Relaxed surfaces of Zr2InN (P63/mmc)

Miller indices refer to the conventional cell with roughly a = 3.3 Å, c = 14.9 Å. A slab's termination, or an adsorbate's site, needn't be the most stable one. Unless it was free, the lattice is the bulk crystal's, which may come from another functional.

A (0001) slab with In beyond the crystal's formula (In3N2Zr4), relaxed in r2SCAN+rVV10:
9
Lattice="3.2818 0 0 -1.6409 2.8421 0 0 0 29.8789" pbc="T T F"
In 0 1.895 7.473
Zr 1.641 0.947 9.967
N 0 0 11.236
Zr 0 1.895 12.474
In 1.641 0.947 14.939
Zr 0 1.895 17.405
N 0 0 18.643
Zr 1.641 0.947 19.911
In 0 1.895 22.405

A (0001) slab with NZr2 beyond the crystal's formula (In2N3Zr6), relaxed in r2SCAN+rVV10:
11
Lattice="3.2818 0 0 -1.6409 2.8421 0 0 0 32.3823" pbc="T T F"
Zr 1.641 0.947 7.541
N 0 0 8.778
Zr 0 1.895 10
In 1.641 0.947 12.473
Zr 0 1.895 14.937
N 0 0 16.191
Zr 1.641 0.947 17.446
In 0 1.895 19.909
Zr 1.641 0.947 22.382
N 0 0 23.605
Zr 0 1.895 24.841
